Relaxed crystal structures

C4N5S3 (P21/c), relaxed in r2SCAN+rVV10:
{"group": "P2_1/c", "cell": {"a": 6.55, "b": 11.624, "c": 9.485, "beta": 118.84}, "sites": [["C", "4e", 0.0863, 0.0503, 0.3473], ["C", "4e", 0.142, 0.1565, 0.4408], ["C", "4e", 0.3344, 0.543, 0.0734], ["C", "4e", 0.3818, 0.0628, 0.666], ["N", "4e", 0.0706, 0.5558, 0.3086], ["N", "4e", 0.1878, 0.5496, 0.9154], ["N", "4e", 0.2843, 0.1638, 0.5968], ["N", "4e", 0.45, 0.6341, 0.1621], ["N", "4e", 0.4704, 0.5479, 0.6774], ["S", "4e", 0.0035, 0.2235, 0.8285], ["S", "4e", 0.1757, 0.6804, 0.379], ["S", "4e", 0.4022, 0.088, 0.1542]]}

C4N5S3 (P-1), relaxed in r2SCAN+rVV10:
{"group": "P-1", "cell": {"a": 7.367, "b": 9.577, "c": 10.683, "alpha": 66.17, "beta": 74.68, "gamma": 75.2}, "sites": [["N", "2i", 0.3456, 0.8394, 0.9125], ["N", "2i", 0.576, 0.8543, 0.6419], ["C", "2i", 0.4255, 0.9601, 0.8243], ["C", "2i", 0.539, 0.9681, 0.6897], ["C", "2i", 0.3815, 0.722, 0.8654], ["C", "2i", 0.4982, 0.7289, 0.7311], ["S", "2i", 0.4054, 0.1263, 0.8573], ["S", "2i", 0.6186, 0.1434, 0.5981], ["N", "2i", 0.5312, 0.2258, 0.713], ["N", "2i", 0.3149, 0.5889, 0.9362], ["N", "2i", 0.5188, 0.6001, 0.705], ["S", "2i", 0.3979, 0.4844, 0.8388], ["N", "2i", 0.8783, 0.9721, 0.8811], ["N", "2i", 0.1136, -0.014, 0.6119], ["C", "2i", -0.0467, 0.095, 0.7912], ["C", "2i", 0.0698, 0.1017, 0.6577], ["C", "2i", 0.9182, 0.8535, 0.8353], ["C", "2i", 0.0352, 0.8608, 0.7008], ["S", "2i", 0.9207, 0.266, 0.819], ["S", "2i", 0.1433, 0.2788, 0.5632], ["N", "2i", 0.0407, 0.3664, 0.6724], ["N", "2i", 0.8536, 0.7193, 0.9065], ["N", "2i", 0.0561, 0.7325, 0.6743], ["S", "2i", -0.0621, 0.6147, 0.8092]]}

C4N4Te (P212121), relaxed in r2SCAN+rVV10:
{"group": "P2_12_12_1", "cell": {"a": 5.932, "b": 7.63, "c": 12.539}, "sites": [["C", "4a", -0.0026, 0.089, 0.0847], ["C", "4a", 0.0046, 0.7053, 0.1001], ["C", "4a", 0.171, 0.8109, 0.1511], ["C", "4a", 0.1684, 1.0014, 0.1445], ["N", "4a", 0.1328, 0.1191, 0.4389], ["N", "4a", 0.1465, 0.6521, 0.4642], ["N", "4a", 0.166, 0.2608, 0.7048], ["N", "4a", 0.1719, 0.9141, 0.6931], ["Te", "4a", 0.0422, 0.5781, 0.7316]]}
